Relaxed structures: C2/c SrAl4O7(110) on P63/mmc WSe2(0001)

2 cells of SrAl4O7(110) on 9 of WSe2(0001), with [001] along [1-100]; the film is strained by +4.3% and −4.6% in the plane and +0.8% along its normal. The learned potential PET-MAD placed the film on the substrate, for up to three pairs of terminations. DFT then relaxed up to 6 Å on each side of the interface, with the rest of the substrate held and the rest of the film rigid, and the same atoms of each slab alone.

The interface (48 Al, 84 O, 72 Se, 12 Sr and 36 W atoms), relaxed in r2SCAN+rVV10:
252
Lattice="0 5.7146 0 -14.8469 -2.8573 0 0 0 60.48" pbc="T T F"
Se -13.191 -1.912 6.914
Se -14.841 0.946 6.914
Se -11.541 0.946 6.914
Se -8.242 0.946 6.914
Se -4.942 0.946 6.914
Se -1.643 0.946 6.914
Se -9.892 3.803 6.914
Se -6.592 3.803 6.914
Se -3.293 3.803 6.914
W -14.843 -0.959 8.578
W -11.544 -0.959 8.578
W -8.245 -0.959 8.578
W -13.194 1.898 8.578
W -9.894 1.898 8.578
W -6.595 1.898 8.578
W -3.296 1.898 8.578
W -4.945 4.755 8.578
W -1.646 4.755 8.578
Se -13.193 -1.912 10.238
Se -14.843 0.945 10.238
Se -11.544 0.945 10.238
Se -8.245 0.945 10.238
Se -4.945 0.945 10.238
Se -1.646 0.945 10.238
Se -9.894 3.803 10.238
Se -6.595 3.802 10.238
Se -3.296 3.803 10.238
Se -11.548 -0.952 13.554
Se -8.248 -0.952 13.554
Se -4.949 -0.952 13.554
Se -13.197 1.905 13.554
Se -9.898 1.905 13.554
Se -6.599 1.905 13.554
Se -3.299 1.905 13.554
Se 0 1.905 13.554
Se -1.65 4.762 13.554
W -13.197 -1.905 15.22
W -9.898 -1.905 15.22
W -11.548 0.952 15.22
W -8.248 0.952 15.22
W -4.949 0.952 15.22
W -1.65 0.952 15.22
W -6.599 3.81 15.22
W -3.299 3.81 15.22
W 0 3.81 15.22
Se -11.548 -0.952 16.887
Se -8.248 -0.952 16.887
Se -4.949 -0.952 16.887
Se -13.197 1.905 16.887
Se -9.898 1.905 16.887
Se -6.599 1.905 16.887
Se -3.299 1.905 16.887
Se 0 1.905 16.887
Se -1.65 4.762 16.887
Se -13.197 -1.905 20.096
Se -9.898 -1.905 20.096
Se -11.548 0.952 20.096
Se -8.248 0.952 20.096
Se -4.949 0.952 20.096
Se -1.65 0.952 20.096
Se -6.599 3.81 20.096
Se -3.299 3.81 20.096
Se 0 3.81 20.096
W -11.548 -0.952 21.762
W -8.248 -0.952 21.762
W -4.949 -0.952 21.762
W -13.197 1.905 21.762
W -9.898 1.905 21.762
W -6.599 1.905 21.762
W -3.299 1.905 21.762
W 0 1.905 21.762
W -1.65 4.762 21.762
Se -13.197 -1.905 23.428
Se -9.898 -1.905 23.428
Se -11.548 0.952 23.428
Se -8.248 0.952 23.428
Se -4.949 0.952 23.428
Se -1.65 0.952 23.428
Se -6.599 3.81 23.428
Se -3.299 3.81 23.428
Se 0 3.81 23.428
Se -11.567 -0.947 26.687
Se -8.255 -0.918 26.669
Se -4.953 -0.896 26.704
Se -13.214 1.915 26.736
Se -9.91 1.912 26.682
Se -0.002 1.931 26.715
Se -6.607 1.962 26.671
Se -3.279 1.968 26.697
Se -1.649 4.801 26.736
W -9.892 -1.889 28.334
W -8.241 0.982 28.342
W -4.955 1.044 28.337
W -13.208 -1.88 28.385
W -11.539 0.946 28.366
W -1.649 1.006 28.391
W -0.011 3.809 28.401
W -6.63 3.855 28.354
W -3.314 3.854 28.384
Se -11.517 -0.97 29.998
Se -8.269 -0.917 30.029
Se -5.001 -0.838 29.985
Se -9.883 1.923 30.009
Se -6.609 1.959 30.028
Se -3.313 1.962 30.045
Se -1.667 4.801 30.044
Se -13.192 1.895 30.056
Se -0.003 1.919 30.083
O -4.38 3.75 32.498
O -11.937 -0.191 32.603
Al -12.724 1.296 32.715
Al -5.115 -0.475 32.796
O -8.326 2.992 32.94
O -0.945 1.626 32.985
O -11.641 2.576 33.006
O -4.094 0.853 33.093
Sr -9.584 1.073 33.371
Sr -1.978 5.216 33.354
Al -11.818 -1.54 33.724
Al -4.308 2.498 33.718
O -6.54 -0.486 33.791
O -14.119 1.16 33.76
Al -14.787 -0.6 34.197
Al -7.314 3.547 34.179
O -5.956 2.352 34.446
O -13.417 -1.755 34.52
O -10.566 -0.962 34.762
O -3.175 3.269 34.783
Al -6.594 0.798 35.109
Al -14.035 2.375 35.155
O -8.27 1.05 35.44
O -0.861 5.426 35.484
O -0.528 2.585 35.807
O -7.927 3.918 35.782
Al -9.612 -1.498 36.083
Al -2.222 2.78 36.117
O -5.684 0.353 36.495
O -13.082 1.822 36.465
O -10.261 2.604 36.617
O -2.861 1.181 36.653
Al -1.624 -0.049 37.01
Al -9.009 1.373 36.977
O -9.66 -0.276 37.434
O -2.251 4.017 37.445
Al -4.427 1.024 37.474
Al -11.821 2.456 37.466
Sr -14.061 -0.176 37.884
Sr -6.637 4.11 37.884
O -12.046 -1.649 38.155
O -4.622 2.637 38.155
O -0.706 0.595 38.317
O -8.129 2.023 38.317
Al -10.935 -0.385 38.717
O -4.203 -0.202 38.725
O -11.627 1.226 38.725
Al -3.512 3.901 38.717
O -6.971 -0.092 39.894
Al -0.241 0.091 39.903
O -14.395 1.336 39.894
Al -7.664 1.52 39.903
O -10.474 -0.888 40.305
O -3.051 3.398 40.305
O -13.978 -1.502 40.467
O -6.555 2.784 40.467
Sr -4.539 1.308 40.736
Sr -11.962 2.737 40.736
Al -14.179 0.111 41.146
Al -6.755 4.397 41.146
O -1.491 -0.053 41.191
O -8.915 1.376 41.191
Al -9.572 -0.27 41.642
Al -2.148 4.016 41.642
O -8.313 -1.494 41.993
O -0.89 2.792 41.993
O -5.483 -0.661 42.108
O -12.906 0.768 42.108
Al -1.517 1.175 42.514
Al -8.941 2.603 42.514
O -3.202 1.428 42.811
O -10.626 2.856 42.811
O -10.318 0.001 43.178
O -2.895 4.287 43.178
Al -12.003 0.255 43.474
Al -4.58 4.541 43.474
O -0.616 0.663 43.882
O -8.039 2.091 43.882
O -12.631 -1.361 43.997
O -5.208 2.925 43.997
Al -3.95 1.7 44.347
Al -11.374 3.129 44.347
Al -14.189 -1.538 44.844
O -4.608 0.055 44.796
O -12.032 1.483 44.796
Al -6.766 2.748 44.844
Sr -8.983 0.12 45.253
Sr -1.559 4.405 45.253
O -14.391 0.074 45.524
O -6.968 4.36 45.524
O -10.475 -1.967 45.685
O -3.051 2.318 45.685
Al -5.857 -0.09 46.086
Al -13.281 1.338 46.086
O -6.549 1.521 46.094
O -13.972 2.95 46.094
O -1.893 0.203 47.263
O -9.317 1.631 47.263
Al -2.586 1.815 47.271
Al -10.01 3.243 47.271
O -5.396 -0.593 47.674
O -12.82 0.836 47.674
O -8.901 -1.207 47.836
O -1.477 3.079 47.836
Sr -14.308 -1.254 48.104
Sr -6.885 3.032 48.104
Al -9.118 0.402 48.514
Al -1.694 4.688 48.514
O -3.837 1.687 48.569
O -11.261 3.115 48.569
Al -4.496 0.039 49.007
Al -11.919 1.468 49.007
O -10.673 0.237 49.36
O -3.249 4.523 49.36
O -7.855 1.066 49.487
O -0.432 5.352 49.487
Al -11.307 -1.369 49.91
Al -3.883 2.917 49.91
O -13.005 -1.091 50.174
O -5.581 3.195 50.174
O -5.256 0.344 50.535
O -12.679 1.772 50.535
Al -6.935 0.566 50.834
Al -14.358 1.995 50.834
O -10.367 -1.875 51.261
O -2.943 2.41 51.261
O -7.582 -0.98 51.521
O -0.159 3.306 51.521
Al -13.614 -0.715 51.774
Al -6.191 3.571 51.774
O -14.366 -2.434 52.161
O -6.943 1.852 52.161
Al -9.209 -1.136 52.322
Al -1.785 3.15 52.322
Sr -4.146 0.483 52.718
Sr -11.57 1.911 52.718
O -9.431 0.516 52.905
O -2.007 4.802 52.905
O -12.591 -0.152 52.987
O -5.167 4.134 52.987
Al -0.987 0.423 53.067
Al -8.411 1.852 53.067
O -1.664 1.88 53.542
O -9.088 3.309 53.542

The strained slab of C2/c SrAl4O7(110) alone (48 Al, 84 O and 12 Sr atoms), relaxed in r2SCAN+rVV10:
144
Lattice="0 5.7146 0 -14.8469 -2.8573 0 0 0 34.56" pbc="T T F"
O -11.868 -0.439 6.731
O -4.444 3.846 6.731
Al -5.1 -0.416 7.237
Al -12.524 1.013 7.237
O -0.946 1.605 7.299
O -8.37 3.034 7.299
O -4.088 0.925 7.379
O -11.512 2.354 7.379
Sr -9.37 0.962 7.547
Sr -1.947 5.247 7.547
Al -11.739 -1.705 7.955
Al -4.316 2.58 7.955
O -6.577 -0.414 8.125
O -14 1.015 8.125
Al -14.762 -0.7 8.509
Al -7.338 3.586 8.509
O -13.372 -1.865 8.751
O -5.948 2.421 8.751
O -10.59 -0.957 9.023
O -3.167 3.329 9.023
Al -6.595 0.878 9.443
Al -14.019 2.307 9.443
O -8.274 1.101 9.737
O -0.851 5.387 9.737
O -0.521 2.532 10.105
O -7.944 3.961 10.105
Al -9.642 -1.474 10.366
Al -2.218 2.812 10.366
O -5.671 0.382 10.789
O -13.094 1.811 10.789
O -2.853 1.207 10.916
O -10.276 2.636 10.916
Al -1.607 -0.024 11.27
Al -9.03 1.404 11.27
O -9.684 -0.245 11.707
O -2.261 4.041 11.707
Al -4.406 1.043 11.765
Al -11.829 2.472 11.765
Sr -14.062 -0.16 12.172
Sr -6.638 4.126 12.172
O -12.047 -1.634 12.443
O -4.623 2.652 12.443
O -0.707 0.61 12.605
O -8.131 2.039 12.605
Al -10.936 -0.37 13.005
O -4.204 -0.187 13.013
O -11.628 1.242 13.013
Al -3.513 3.916 13.005
O -6.972 -0.077 14.182
Al -0.242 0.106 14.191
O -14.396 1.352 14.182
Al -7.665 1.535 14.191
O -10.475 -0.872 14.593
O -3.052 3.414 14.593
O -13.98 -1.487 14.755
O -6.556 2.799 14.755
Sr -4.54 1.323 15.023
Sr -11.964 2.752 15.023
Al -14.18 0.127 15.434
Al -6.757 4.413 15.434
O -1.492 -0.038 15.479
O -8.916 1.391 15.479
Al -9.573 -0.254 15.93
Al -2.15 4.032 15.93
O -8.315 -1.479 16.281
O -0.891 2.807 16.281
O -5.484 -0.645 16.396
O -12.908 0.783 16.396
Al -1.518 1.19 16.802
Al -8.942 2.619 16.802
O -3.203 1.443 17.099
O -10.627 2.872 17.099
O -10.319 0.017 17.467
O -2.896 4.303 17.467
Al -12.004 0.271 17.762
Al -4.581 4.557 17.762
O -0.617 0.678 18.17
O -8.041 2.107 18.17
O -12.633 -1.345 18.285
O -5.209 2.941 18.285
Al -3.952 1.716 18.635
Al -11.375 3.144 18.635
Al -14.191 -1.523 19.132
O -4.609 0.07 19.084
O -12.033 1.499 19.084
Al -6.767 2.763 19.132
Sr -8.984 0.135 19.541
Sr -1.56 4.421 19.541
O -6.969 -1.339 19.811
O -14.392 0.09 19.811
O -10.476 -1.952 19.973
O -3.053 2.334 19.973
Al -5.858 -0.075 20.374
Al -13.282 1.354 20.374
O -6.55 1.537 20.382
O -13.973 2.966 20.382
O -1.895 0.218 21.551
O -9.318 1.647 21.551
Al -2.588 1.83 21.559
Al -10.011 3.259 21.559
O -5.397 -0.577 21.962
O -12.821 0.851 21.962
O -8.902 -1.192 22.124
O -1.478 3.094 22.124
Sr -14.309 -1.239 22.392
Sr -6.886 3.047 22.392
Al -9.119 0.418 22.802
Al -1.696 4.704 22.802
O -3.838 1.702 22.858
O -11.262 3.131 22.858
Al -4.497 0.055 23.295
Al -11.92 1.483 23.295
O -10.674 0.252 23.648
O -3.25 4.538 23.648
O -7.857 1.081 23.775
O -0.433 5.367 23.775
Al -11.308 -1.353 24.198
Al -3.885 2.933 24.198
O -13.006 -1.076 24.462
O -5.582 3.21 24.462
O -5.257 0.359 24.823
O -12.681 1.788 24.823
Al -6.936 0.582 25.122
Al -14.36 2.01 25.122
O -10.368 -1.86 25.548
O -2.945 2.426 25.548
O -7.583 -0.964 25.809
O -0.16 3.322 25.809
Al -13.615 -0.7 26.062
Al -6.192 3.586 26.062
O -14.367 -2.418 26.449
O -6.944 1.868 26.449
Al -9.21 -1.12 26.61
Al -1.786 3.166 26.61
Sr -4.148 0.498 27.006
Sr -11.571 1.927 27.006
O -9.432 0.531 27.193
O -2.009 4.817 27.193
O -12.592 -0.137 27.275
O -5.168 4.149 27.275
Al -0.988 0.439 27.355
Al -8.412 1.868 27.355
O -1.665 1.896 27.83
O -9.089 3.324 27.83
